Relaxed structures: Sc3Hf on amorphous HfO2

The learned potential PET-MAD made the oxide and the electrode by melting and quenching. DFT then relaxed the atoms toward forces of 0.1 eV/Å.

A periodic stack of oxide and electrode (Hf55O84Sc37), relaxed in r2SCAN:
176
Lattice="10.5 0 0 0 10.5 0 0 0 25.2545" pbc="T T T"
Hf 1.755 0.369 0.191
Hf 8.376 0.496 0.171
Hf 10.465 3.139 0.205
O 10.35 9.826 0.223
Hf 5.115 10.405 0.174
Hf 3.629 5.379 0.3
O 6.909 9.412 0.526
Hf 6.627 6.643 0.804
O 10.46 7.394 1.101
O 1.372 2.027 1.258
O 9.145 2.077 1.462
O 5.461 5.35 1.568
O 4.409 9.312 1.671
O 3.323 4.067 1.795
O 0.512 4.442 1.774
O 5.869 0.955 1.979
O 8.366 6.036 2.008
O 3.25 6.649 1.97
O 1.782 9.77 1.964
O 8.578 10.265 2.108
Hf 10.396 9.106 2.285
O 6.496 7.622 2.627
Hf 10.375 6.086 2.656
Hf 6.617 9.594 2.716
Hf 1.864 3.213 2.865
Hf 3.072 8.403 3.072
Hf 4.263 5.295 3.339
O 1.13 7.606 3.35
Hf 8.956 1.477 3.498
Hf 4.701 1.414 3.593
O 2.728 1.471 3.582
O 9.122 8.059 3.645
O 4.99 3.371 3.783
O 0.218 2.582 3.897
Hf 7.759 6.507 3.937
O 10.303 10.362 3.939
O 5.133 9.932 4.109
O 7.839 2.909 4.315
O 2.533 4.535 4.303
O 9.45 5.384 4.347
O 4.039 7.123 4.395
O 7.657 10.452 4.409
O 6.125 5.516 4.462
O 2.352 9.476 4.903
Hf 1.285 0.806 5.058
O 5.466 1.578 5.467
Hf 6.206 3.514 5.538
O 7.151 7.849 5.452
Hf 9.173 9.147 5.463
O 9.648 1.602 5.716
Hf 9.469 3.668 5.675
Hf 5.317 6.996 6.009
Hf 6.197 10.28 6.037
O 2.235 2.131 6.234
O 4.677 4.853 6.277
Hf 1.586 8.246 6.415
Hf 2.615 4.231 6.49
O 7.772 4.4 6.531
O 10.087 7.641 6.492
O 0.382 10.054 6.475
O 0.596 4.346 6.65
O 4.898 8.857 6.63
O 2.491 6.458 6.672
O 8.065 9.948 6.976
Sc 9.536 0.988 7.618
Sc 2.367 1.406 8.177
Sc 5.18 4.808 8.283
Sc 7.894 3.708 8.509
Sc 9.563 7.078 8.451
Sc 4.417 9.255 8.598
Hf 0.295 3.841 8.663
Hf 2.88 6.505 8.721
Hf 5.362 1.909 8.951
Sc 7.375 10.091 9.007
Sc 1.57 8.967 9.718
Hf 2.866 3.695 9.878
Sc 6.386 7.144 9.893
Sc 0.273 1.123 10.431
Sc 0.895 6.178 10.91
Hf 3.324 0.826 11.112
Sc 7.63 1.825 11.186
Sc 9.015 8.827 11.154
Sc 5.556 4.37 11.251
Hf 3.786 7.23 11.503
Sc 8.54 5.683 11.575
Hf 5.951 9.484 11.616
Sc 0.061 3.414 12.216
Sc 1.193 8.691 12.777
Hf 2.897 4.583 12.892
Hf 6.143 6.756 13.172
Sc 9.78 0.464 13.348
Sc 4.826 2.115 13.345
Hf 7.462 3.547 13.609
Sc 3.877 9.633 13.72
Hf 1.966 1.514 14.02
Sc 0.315 5.95 14.123
Sc 6.971 0.375 14.209
Hf 8.752 8.269 14.208
Sc 3.202 6.935 14.875
Sc 9.925 2.877 15.335
Sc 5.147 4.676 15.307
Sc 2.317 3.902 15.648
Sc 8.084 5.548 15.59
Sc 6.193 8.373 15.765
Sc 1.161 9.242 15.848
Sc 4.362 0.655 16.19
Hf 8.973 0.017 16.392
Sc 6.944 2.529 16.599
Sc 1.405 1.553 17.321
Sc 9.138 7.761 17.635
O 5.291 1.64 17.789
Hf 4.071 3.303 18.104
Sc 1.33 5.543 18.139
Sc 4.107 8.034 18.088
Sc 6.622 5.463 18.401
O 8.422 9.892 18.428
Sc 9.331 3.189 18.544
Hf 6.523 0.224 18.683
O 2.933 1.798 19.121
O 7.595 2.058 19.057
O 7.739 7.11 19.138
O 5.155 6.667 19.244
O 0.268 1.778 19.338
O 2.774 4.532 19.323
Hf 10.282 10.273 19.295
O 5.132 9.287 19.521
O 0.188 4.435 19.566
O 1.792 9.81 19.647
O 8.017 4.497 19.73
O 5.274 4.139 19.765
Hf 9.408 6.055 20.056
O 9.984 8.285 20.222
Hf 1.644 3.039 20.259
Hf 3.564 0.221 20.41
Hf 6.377 7.821 20.521
O 5.59 1.034 20.581
Hf 6.765 3.09 20.645
Hf 3.833 5.768 20.591
Hf 1.595 8.056 20.693
O 7.281 9.523 21.226
O 9.996 0.129 21.357
O 3.242 9.135 21.641
O 8.007 7.055 21.681
O 2.833 1.526 21.755
O 7.899 1.851 21.857
O 2.933 4.138 21.864
O 10.32 5.884 21.905
O 5.103 7.015 21.852
O 0.45 3.174 21.981
O 2.55 6.648 21.995
Hf 9.138 8.821 22.15
O 7.385 4.335 22.353
Hf 6.519 0.464 22.464
Hf 9.788 1.674 22.582
O 5.486 2.456 22.579
O 0.622 8.477 22.582
Hf 1.393 5.063 22.935
Hf 8.672 5.774 23.221
Hf 3.549 2.688 23.322
Hf 3.81 7.991 23.257
O 8.461 10.362 23.448
O 5.19 9.646 23.482
O 9.146 7.624 23.932
Hf 6.718 3.398 24.003
O 0.562 1.484 24.186
O 10.223 4.832 24.236
O 8.75 2.535 24.303
O 2.209 3.854 24.426
O 4.819 4.017 24.446
O 2.128 6.493 24.416
O 2.448 9.121 24.505
O 6.551 1.284 24.591
Hf 0.663 7.985 24.559
O 3.565 1.183 24.797
O 7.401 5.249 24.757
O 4.904 6.979 24.783

A periodic stack of oxide and electrode (Hf55O84Sc37), relaxed in r2SCAN:
176
Lattice="10.5 0 0 0 10.5 0 0 0 24.7684" pbc="T T T"
O 4.235 1.059 0.171
O 0.418 1.097 0.306
O 9.01 7.791 0.271
O 6.372 8.711 0.271
Hf 7.218 0.083 0.423
Hf 2.193 7.374 0.576
O 3.64 8.881 0.605
O 6.75 2.015 0.659
O 0.739 5.798 0.728
O 3.705 3.018 1.575
O 5.773 4.223 1.567
O 3.781 6.502 1.627
O 8.827 10.19 1.576
O 9.184 3.39 1.714
O 6.641 6.768 1.795
O 2.314 0.351 1.888
Hf 5.154 8.131 1.869
O 1.071 8.467 1.878
Hf 10.149 1.543 2.188
Hf 9.543 8.309 2.202
O 5.826 10.182 2.165
Hf 4.207 1.149 2.283
Hf 10.495 4.85 2.418
Hf 7.217 3.098 2.493
O 9.103 6.369 2.6
Hf 3.963 4.715 2.695
O 0.96 2.983 2.784
O 8.322 1.5 3.318
O 2.049 5.29 3.266
O 5.83 1.863 3.415
Hf 1.783 9.629 3.457
O 0.173 0.285 3.728
O 8.146 8.658 3.701
O 7.734 4.489 3.841
Hf 7.193 6.494 3.816
Hf 7.056 0.005 3.935
O 5.642 8.097 3.897
O 3.608 0.018 3.986
O 5.217 5.441 4.075
O 2.883 8.002 4.163
O 0.285 8.122 4.169
O 3.655 3.123 4.395
O 0.013 5.029 4.533
Hf 1.475 3.42 4.75
Hf 1.644 6.599 5.021
O 8.384 6.706 5.434
O 5.736 0.01 5.5
Hf 4.377 8.617 5.5
O 1.788 1.534 5.595
O 8.368 10.405 5.61
Hf 3.979 1.327 5.678
Hf 10.054 1.289 5.728
Hf 8.864 4.402 5.683
Hf 9.376 8.491 5.654
Hf 4.863 4.394 5.859
O 2.402 4.892 5.923
O 6.782 4.805 6.301
O 5.492 2.529 6.45
O 8.505 2.507 6.384
O 0.384 7.149 6.58
O 0.306 9.859 6.61
O 3.228 9.935 6.631
Sc 7.023 1.122 7.016
O 5.35 8.258 7.29
Sc 1.726 8.531 7.524
Sc 1.847 1.109 7.712
Sc 2.098 4.42 7.887
Sc 4.31 6.654 8.202
Sc 6.995 4.899 8.286
Sc 9.882 6.361 8.301
Hf 9.69 2.986 8.406
Sc 7.104 8.193 8.409
Sc 9.77 10.17 8.496
Hf 4.641 2.552 8.557
Hf 4.455 10 8.569
Hf 7.065 10.358 10.244
Sc 2.057 2.623 10.434
Sc 1.928 6.495 10.443
Sc 7.355 2.829 10.514
Hf 2.064 9.815 10.497
Sc 7.594 6.169 10.913
Sc 4.619 4.562 11.014
Sc 9.796 8.402 11.025
Sc 4.784 8.169 11.069
Sc 9.96 1.125 11.205
Hf 10.186 4.367 11.209
Hf 4.56 1.185 11.369
Sc 7.258 8.321 13.019
Sc 7.149 1 13.135
Sc 1.968 7.984 13.141
Hf 2.004 1.048 13.162
Hf 2.137 4.362 13.216
Sc 7.066 4.258 13.276
Sc 9.925 6.043 13.734
Sc 4.698 6.368 13.828
Hf 4.582 9.839 13.803
Sc 9.944 2.843 13.91
Sc 9.852 9.955 14.01
Hf 4.506 2.538 14.14
Sc 7.478 6.275 15.657
Sc 2.233 9.651 15.742
Hf 7.088 9.764 15.672
Sc 2.339 6.1 16.04
Sc 7.66 2.514 16.066
Sc 1.945 2.584 16.079
Hf 10.337 7.786 16.215
Sc 4.668 0.83 16.707
Sc 4.945 4.376 16.68
Sc 4.822 8.02 16.767
Sc 9.914 4.867 16.925
Sc 9.993 0.155 17.04
O 3.667 5.723 17.622
O 8.8 1.956 17.803
O 6.021 9.634 17.764
O 1.228 2.641 18.132
Sc 7.91 8.215 18.051
Hf 7.394 0.62 18.582
Sc 2.103 8.356 18.556
O 4.519 1.239 18.732
O 5.401 4.199 18.823
O 4.153 7.899 18.801
Hf 2.387 1.047 18.94
O 0.422 0.416 19.019
O 9.634 4.429 19.003
Hf 7.427 4.837 18.981
O 6.462 6.669 19.091
Hf 10.086 2.426 19.365
Hf 4.428 6.003 19.551
Hf 4.84 9.695 19.564
O 8.915 7.678 19.836
Hf 9.744 9.58 20.097
O 2.827 9.789 20.053
Hf 10.303 6.161 20.17
O 0.887 8.003 20.16
O 8.772 1.015 20.266
Hf 5.08 2.674 20.269
O 7.231 3.27 20.284
O 6.124 0.72 20.401
O 3.152 2.048 20.623
O 3.773 4.399 20.91
O 8.362 5.567 20.905
Hf 7.186 7.547 20.959
O 0.479 2.346 21.165
O 3.321 6.955 21.184
O 5.47 8.667 21.315
O 5.852 5.798 21.389
O 0.947 5.03 21.472
O 8.244 9.428 21.575
Hf 7.448 0.988 21.946
Hf 2.17 3.255 21.939
Hf 1.864 8.337 22.004
O 0.267 9.954 21.992
Hf 7.417 4.218 22.236
O 5.887 2.624 22.291
O 10.382 7.226 22.321
O 8.583 2.59 22.611
Hf 4.166 5.699 22.622
O 3.277 9.558 22.867
O 7.568 7.651 22.971
O 2.017 1.488 23.102
Hf 10.413 1.621 23.145
O 6.261 0.093 23.325
Hf 9.416 8.786 23.256
Hf 5.109 8.962 23.288
O 0.572 3.539 23.526
O 3.535 3.947 23.497
Hf 0.206 5.457 23.485
O 2.284 6.585 23.463
O 8.761 0.274 23.695
O 8.684 5.279 23.686
O 6.178 4.724 23.821
O 5.124 6.994 23.84
O 1.153 8.847 24.082
Hf 2.353 0.146 24.553
Hf 7.182 6.531 24.565
Hf 5.05 3.09 24.663

A periodic stack of oxide and electrode (Hf55O84Sc37), relaxed in r2SCAN:
176
Lattice="10.5 0 0 0 10.5 0 0 0 24.4051" pbc="T T T"
Hf 0.881 4.483 0.042
O 9.814 3.136 0.07
Hf 4.323 3.505 0.229
Hf 8.396 6.656 0.235
Hf 5.786 9.73 0.681
O 9.515 8.663 0.804
O 2.048 6.165 0.915
O 9.982 5.796 1.072
O 7.24 5.155 1.315
O 4.533 5.468 1.303
Hf 0.839 7.795 1.329
Hf 10.171 1.578 1.475
O 7.943 2.412 1.628
O 2.571 3.659 1.572
O 1.991 9.401 1.647
O 4.158 0.154 1.683
O 5.142 2.595 1.823
O 4.942 8.155 1.81
O 7.563 7.499 2.019
O 7.034 10.165 2.232
O 1.474 1.35 2.423
Hf 5.932 6.418 2.446
Hf 8.385 4.31 2.721
Hf 2.999 5.504 2.786
Hf 6.608 1.497 2.915
O 10.109 3.195 2.904
Hf 8.675 8.973 2.863
O 9.683 0.294 3.05
Hf 3.283 2.163 3.026
Hf 3.58 9.052 3.032
O 2.248 7.428 3.062
O 10.357 7.897 3.076
O 4.451 6.578 3.84
O 3.931 4.022 3.925
O 6.848 5.334 4.05
O 9.499 5.456 3.988
O 7.486 2.933 4.078
O 3.013 0.297 4.154
O 5.08 1.869 4.186
Hf 0.887 0.696 4.329
O 1.852 2.655 4.542
O 1.652 5.283 4.483
O 4.873 9.072 4.643
O 8.303 8.223 4.66
Hf 0.879 7.328 4.755
O 7.01 0.48 4.942
Hf 0.06 3.884 4.869
Hf 5.728 3.776 5.075
O 0.881 9.362 5.122
O 10.106 1.85 5.482
Hf 8.3 6.27 5.604
Hf 4.743 0.411 5.716
Hf 2.865 4.034 5.915
Hf 4.592 7.401 5.942
O 2.56 7.575 5.905
Hf 8.119 1.878 6.015
O 8.852 4.132 6.081
Sc 7.312 9.291 6.116
O 4.675 5.171 6.204
O 3.971 2.414 6.278
O 10.214 6.759 6.266
O 6.601 7.284 6.297
O 6.534 2.969 6.762
O 1.012 3.844 6.793
Sc 2.042 9.333 6.91
Sc 0.242 1.978 7.641
Sc 8.403 4.412 8.107
Sc 3.444 1.827 8.222
Sc 4.805 4.753 8.333
Sc 10.07 7.263 8.28
Sc 6.9 7.177 8.383
Sc 4.976 9.697 8.572
Hf 6.512 1.818 8.666
Sc 1.602 4.541 8.758
Sc 8.752 10.187 8.809
Sc 3.375 7.372 9.233
Sc 1.444 10.35 9.553
Sc 8.97 2.42 10.36
Sc 6.85 4.89 10.655
Sc 4.649 2.506 10.98
Hf 10.033 5.104 10.954
Hf 8.646 7.92 11.013
Hf 1.629 2.535 11.117
Sc 1.104 7.687 11.204
Hf 3.116 5.207 11.411
Sc 5.58 7.507 11.432
Sc 6.956 0.124 11.451
Sc 3.734 10.086 11.454
Sc 10.138 0.154 11.915
Hf 7.091 3.059 12.895
Sc 8.253 6.01 13.313
Sc 10.32 2.825 13.484
Sc 3.185 7.685 13.626
Hf 3.319 3.177 13.676
Sc 1.125 5.515 13.665
Hf 2.183 0.463 13.907
Sc 5.35 5.431 13.939
Sc 10.142 8.492 13.871
Hf 5.312 0.988 13.974
Sc 6.477 8.696 14.201
Sc 8.352 0.889 14.724
Sc 9.375 4.881 15.714
Hf 6.65 3.346 15.825
Sc 1.28 2.959 16.236
Hf 1.042 7.319 16.161
Sc 3.668 9.2 16.182
Sc 3.297 4.948 16.339
Sc 3.876 1.695 16.395
Hf 0.57 10.385 16.382
Sc 8.675 7.983 16.744
Sc 5.546 6.904 16.86
Sc 6.755 0.308 17.249
O 9.584 6.19 17.329
Hf 9.21 2.386 17.46
O 3.07 3.026 17.817
O 4.105 8.146 17.941
O 4.382 5.557 18.062
O 1.554 6.848 18.2
O 7.108 7.026 18.169
Hf 7.841 5.098 18.433
O 6.333 3.602 18.529
O 0.87 10.47 18.469
Hf 0.35 5.048 18.639
O 8.018 1.338 18.725
O 9.079 8.819 18.66
Hf 0.579 8.553 18.863
O 6.361 9.727 18.913
Hf 1.558 1.751 19.128
Hf 4.385 3.75 19.307
Hf 4.382 9.71 19.304
Hf 3.495 6.78 19.507
O 2.388 5.037 19.603
O 3.32 0.86 19.685
Hf 7.517 8.322 19.719
O 2.461 8.706 20
Hf 7.476 2.527 20.206
O 5.075 7.906 20.35
O 0.343 1.744 20.628
O 7.666 4.549 20.588
O 5.519 2.463 20.732
O 0.133 4.646 20.667
O 4.734 5.233 20.667
O 0.085 7.593 20.712
O 2.958 2.985 20.796
O 7.263 6.954 21.288
O 5.011 10.245 21.322
Hf 9.329 5.995 21.494
Hf 1.962 4.651 21.576
O 7.567 9.457 21.561
Hf 3.902 1.366 21.663
O 2.713 6.824 21.804
Hf 1.444 8.665 21.829
Hf 6.293 5.222 21.998
O 8.445 2.218 22.07
Hf 5.78 8.547 22.168
O 10.395 10.013 22.169
O 2.449 10.48 22.292
Hf 10.47 1.635 22.565
O 1.274 3.151 22.858
O 0.571 5.625 22.92
O 9.343 7.518 23.003
O 8.1 5.271 23.133
O 5.264 6.651 23.063
Hf 8.784 9.435 23.206
O 5.967 3.652 23.43
O 3.14 4.774 23.435
O 3.71 1.761 23.743
Hf 3.38 6.801 23.735
O 4.351 9.032 23.708
O 1.823 8.327 23.817
Hf 7.625 2.411 23.954
O 7.017 8.506 23.978
O 6.388 0.872 24.087
O 9.003 0.752 24.182
O 0.968 0.954 24.361
Hf 2.671 10.458 24.379

A periodic stack of oxide and electrode (Hf55O84Sc37), relaxed in r2SCAN:
176
Lattice="10.5 0 0 0 10.5 0 0 0 25.3517" pbc="T T T"
O 4.966 0.818 0.014
O 9.585 0.571 0.105
Hf 5.753 4.747 0.11
O 9.103 8.57 0.075
Hf 3.276 2.092 0.221
Hf 3.517 7.387 0.263
O 1.338 1.617 0.589
Hf 7.445 7.4 0.591
O 9.179 3.166 1.02
O 9.336 6.197 0.973
O 5.467 8.127 1.03
O 7.246 10.497 0.98
O 1.748 6.613 1.107
O 3.107 9.239 1.121
O 4.211 5.818 1.406
Hf 7.342 2.157 1.597
Hf 5.159 10.105 1.609
O 6.875 5.693 1.66
O 2.787 3.448 1.754
O 5.569 3.412 1.78
O 0.676 9.684 1.787
Hf 9.159 9.738 1.993
O 3.554 1.094 2.12
Hf 9.136 4.803 2.393
Hf 2.388 5.202 2.54
O 7.879 8.203 2.457
O 8.713 0.932 2.914
O 5.968 1.144 2.944
Hf 2.237 10.248 2.989
O 7.8 3.416 3.082
O 0.435 4.299 3.146
Hf 5.379 5.548 3.145
Hf 4.18 2.849 3.261
O 4.433 9.623 3.499
O 1.298 1.256 3.863
O 3.43 6.385 3.932
O 9.608 9.139 4.04
O 8.319 5.682 4.112
O 5.922 7.212 4.36
Hf 7.919 7.715 4.435
O 5.573 4.041 4.516
O 2.66 3.98 4.583
O 0.729 6.748 4.556
O 2.159 9.033 4.604
Hf 0.815 2.938 4.756
Hf 4.111 8.096 4.836
Hf 5.604 0.402 4.894
Hf 8.814 0.543 4.916
O 4.16 1.758 5.049
O 7.271 9.648 4.978
O 9.387 2.564 5.107
Hf 7.528 3.601 5.087
O 7.077 1.668 5.545
Hf 2.071 5.79 5.656
Hf 0.428 8.461 5.663
O 4.716 9.564 6.102
O 10.239 10.427 6.171
O 0.528 4.444 6.344
O 8.891 7.608 6.303
Sc 3.882 3.167 6.531
O 3.423 7.215 6.535
O 7.833 4.668 6.716
Hf 9.529 5.734 7.14
O 0.885 6.925 7.085
Sc 3.694 9.189 7.764
Sc 0.508 0.227 7.983
Sc 1.46 3.905 8.192
Sc 3.933 6.129 8.239
Sc 8.327 8.364 8.303
Sc 6.92 4.642 8.579
Hf 0.81 7.543 9.082
Sc 3.049 1.447 9.237
Sc 6.61 0.884 9.575
Sc 9.41 2.674 9.95
Sc 4.266 3.835 10.009
Sc 5.566 8.397 10.05
Hf 8.994 5.909 10.16
Sc 2.468 9.473 10.63
Sc 9.71 10.086 10.581
Sc 1.126 4.668 11.183
Hf 3.159 6.694 11.209
Hf 6.956 3.24 11.513
Sc 6.009 5.91 11.618
Sc 1.357 1.672 11.797
Sc 7.96 8.277 11.956
Sc 4.51 1.131 12.074
Sc 0.445 7.559 12.358
Sc 7.494 0.66 12.738
Sc 3.856 4.175 13.015
Sc 5.052 8.479 13.071
Hf 9.466 2.825 13.538
Sc 8.454 5.682 13.458
Hf 2.512 9.851 13.595
Sc 10.116 10.154 13.905
Hf 0.915 4.757 14.372
Hf 2.723 7.078 14.427
Hf 2.006 1.836 14.595
Hf 6.556 3.23 14.7
Sc 4.96 0.426 15.132
Hf 5.701 5.971 15.083
Sc 7.489 8.56 15.138
Hf 10.273 7.195 15.512
Sc 3.677 3.697 15.886
Sc 8.488 1.287 16.143
Hf 8.571 4.875 16.352
Sc 1.279 9.416 16.626
Sc 0.69 2.845 16.837
Sc 4.366 8.319 16.909
Sc 1.994 5.856 17.032
Sc 3.094 1.168 17.622
O 9.7 1.802 17.812
Sc 6.031 0.894 17.946
Sc 6.006 4.278 17.892
Sc 8.473 9.328 18.062
O 0.092 9.247 18.386
O 8.134 4.449 18.529
O 4.192 8.027 19.016
Hf 0.472 0.681 19.051
Hf 8.276 2.437 19.185
O 6.191 2.659 19.198
O 1.978 5.925 19.155
Hf 0.308 7.305 19.296
O 6.484 9.741 19.345
O 4.254 0.985 19.397
O 5.97 5.662 19.514
O 3.748 4.131 19.556
O 8.68 7.812 19.631
Hf 4.034 6.149 19.702
Hf 1.532 3.888 19.801
O 8.952 0.174 19.918
Hf 7.909 5.865 20.138
Hf 4.488 9.643 20.113
O 10.25 2.721 20.329
O 10.007 5.615 20.308
Hf 4.65 2.66 20.599
O 1.312 7.892 20.872
Hf 7.656 9.145 20.913
O 0.918 0.456 21.007
O 2.628 2.614 21.059
O 7.694 1.957 21.218
O 7.124 7.213 21.538
Hf 9.628 1.175 21.737
O 3.971 6.685 21.693
O 8.022 4.643 21.777
O 1.543 4.755 21.827
O 5.745 9.299 21.807
O 3.162 9.686 21.789
O 4.453 1.315 22.21
O 5.276 3.839 22.192
Hf 10.066 4.883 22.349
Hf 2.278 1.125 22.356
Hf 2.364 7.892 22.493
O 8.778 9.909 22.453
Hf 7.114 3.02 22.848
O 9.281 2.811 23.127
O 9.947 6.661 23.074
Hf 5.787 7.247 23.064
Hf 3.217 4.576 23.171
O 0.45 0.898 23.433
O 6.811 0.978 23.524
Hf 4.93 10.374 23.488
O 2.128 2.863 23.758
O 4.123 8.403 23.833
O 2.259 6.265 23.925
O 4.628 5.927 24.14
O 2.884 0.345 24.21
O 1.241 8.489 24.169
O 6.684 8.747 24.188
O 7.004 6.155 24.39
Hf 8.097 10.172 24.359
O 0.174 4.624 24.454
O 4.207 3.63 24.725
Hf 10.458 2.648 24.869
O 6.99 3.246 24.907
Hf 0.255 6.639 24.908
Hf 1.094 10.223 25.165

A periodic stack of oxide and electrode (Hf55O84Sc37), relaxed in r2SCAN:
176
Lattice="10.5 0 0 0 10.5 0 0 0 25.6122" pbc="T T T"
Hf 6.028 4.066 0.017
Hf 2.347 4.489 0.453
Hf 0.653 7.348 0.568
Hf 4.49 0.33 0.73
O 8.323 5.362 0.797
Hf 7.832 1.293 0.86
O 9.818 2.126 0.879
Hf 0.712 0.5 0.985
O 5.844 2.209 0.994
O 2.666 1.008 1.131
O 1.305 9.059 1.516
O 0.379 4.335 1.67
O 2.032 6.315 1.712
O 9.234 10.287 1.698
O 6.523 10.43 1.676
O 4.355 9.199 1.942
O 5.988 4.648 2.039
O 7.36 7.492 1.954
O 2.968 3.573 2.075
O 10.047 7.055 2.346
O 7.908 2.689 2.479
Hf 8.843 8.681 2.825
O 4.501 1.185 2.907
O 0.758 1.423 2.949
Hf 9.871 2.936 2.926
Hf 7.571 5.622 2.917
Hf 2.727 8.719 3.01
Hf 5.874 2.833 3.125
Hf 0.81 5.658 3.337
Hf 2.704 2.163 3.396
Hf 5.72 10.108 3.528
O 9.287 4.812 3.677
O 2.179 10.263 4.018
O 1.186 3.761 4.092
O 7.49 9.396 4.101
O 1.893 7.275 4.185
O 6.574 1.344 4.435
O 4.239 3.189 4.409
O 4.391 8.729 4.383
O 10.168 8.995 4.414
O 6.695 4.436 4.525
O 7.997 6.976 4.538
O 9.479 1.897 4.632
Hf 0.355 0.41 4.907
O 0.38 5.76 5.521
O 1.813 1.845 5.569
Hf 5.026 4.22 5.945
Hf 8.792 5.6 5.891
Hf 0.845 7.854 5.899
Hf 7.934 1.877 5.99
Hf 7.916 8.654 6.043
O 8.836 0.044 6.297
Hf 1.119 3.726 6.27
O 5.178 6.23 6.329
Hf 4.363 8.031 6.267
O 6.032 9.214 6.444
O 9.036 3.638 6.451
O 2.944 4.393 6.546
O 0.947 9.913 6.617
O 6.206 2.729 6.681
O 9.543 7.509 6.728
O 2.511 7.601 6.94
Sc 2.386 0.861 7.357
Sc 9.917 0.048 8.159
Sc 6.053 6.132 8.253
Sc 5.654 9.822 8.409
Hf 9.058 3.853 8.556
Sc 3.246 4.409 8.608
Sc 5.928 2.679 8.673
Sc 8.913 7.009 8.668
Sc 2.676 7.819 9.004
Hf 1.042 2.466 9.721
Hf 7.859 9.227 10.201
Sc 2.924 0.032 10.267
Sc 8.427 1.713 10.539
Sc 0.602 5.54 10.46
Hf 5.304 7.904 10.629
Sc 6.809 4.655 10.788
Sc 0.116 8.942 10.957
Sc 4.075 2.675 11.289
Sc 3.891 5.598 11.434
Sc 5.739 0.265 11.546
Sc 8.115 6.967 12.082
Sc 2.655 8.151 12.438
Sc 0.356 1.157 12.626
Hf 9.373 4.107 12.679
Sc 1.777 3.824 12.847
Sc 8.226 9.936 13.119
Sc 6.691 2.858 13.169
Sc 3.231 0.56 13.284
Hf 0.354 6.481 13.492
Hf 5.571 8.388 13.631
Hf 5.646 5.578 13.972
Hf 4.01 3.152 14.748
Hf 2.877 6.126 14.932
Sc 0.274 9.345 14.872
Sc 5.838 0.557 15.01
Sc 9.047 1.719 15.102
Sc 8.412 5.988 15.143
Hf 0.539 4.295 15.495
Sc 3.35 9.135 15.542
Hf 7.708 8.837 16.006
Hf 1.677 1.417 16.159
Sc 6.594 3.741 16.266
Sc 5.486 6.722 17.12
Sc 0.611 7.027 17.129
Sc 2.81 4.239 17.535
Sc 4.404 1.59 17.609
Sc 9.813 2.661 17.846
O 6.289 4.943 17.922
Sc 7.444 0.784 17.997
Sc 10.278 10.054 18.051
Sc 2.788 9.31 18.348
O 3.608 2.949 19.041
O 0.172 6.66 19.146
O 9.187 1.099 19.188
O 6.247 2.132 19.21
Hf 7.424 8.196 19.153
Hf 1.986 1.606 19.335
O 9.077 3.985 19.262
O 3.804 0.377 19.401
O 2.409 5.1 19.354
O 5.422 7.723 19.359
Hf 7.069 4.009 19.486
Hf 0.419 4.763 19.563
O 7.013 10.112 19.808
O 9.33 8.94 19.864
O 2.694 8.412 20.188
Hf 0.7 8.233 20.311
O 7.702 6.496 20.404
Hf 5.405 0.797 20.57
O 5.476 4.843 20.689
O 1.266 3.014 20.765
Hf 3.559 4.183 20.764
Hf 8.917 0.123 20.991
Hf 4.352 7.784 21.064
O 4.442 2.33 21.547
O 3.247 6.07 21.535
O 7.734 3.911 21.602
O 7.098 1.099 21.935
O 5.138 9.662 21.866
Hf 6.98 5.754 22.014
O 0.323 6.72 22.033
O 0.402 9.364 22.126
O 9.709 1.533 22.239
O 8.233 9.233 22.557
O 5.503 7.028 22.656
Hf 0.895 2.623 22.842
O 2.575 4.011 22.778
O 3.106 8.048 22.891
O 2.409 1.23 23.078
Hf 7.989 2.608 23.122
Hf 1.994 6.217 23.116
Hf 9.7 7.979 23.275
Hf 6.571 10.102 23.404
Hf 4.138 2.505 23.536
O 9.742 3.707 23.473
O 8.191 6.519 23.532
O 6.002 3.462 23.574
Hf 2.015 9.767 23.577
O 5.023 0.869 24.32
O 1.076 7.964 24.251
Hf 4.516 7.586 24.407
O 7.769 0.792 24.501
O 0.612 0.048 24.721
O 3.138 6.168 24.834
O 6.299 8.649 24.807
O 1.256 3.12 24.959
O 0.604 5.618 24.996
O 3.546 9.364 24.994
O 7.89 3.192 25.19
O 4.048 3.665 25.222
O 5.796 6.078 25.23
O 9.323 8.042 25.354
Hf 9.806 4.028 25.48
Hf 7.546 7.077 25.557
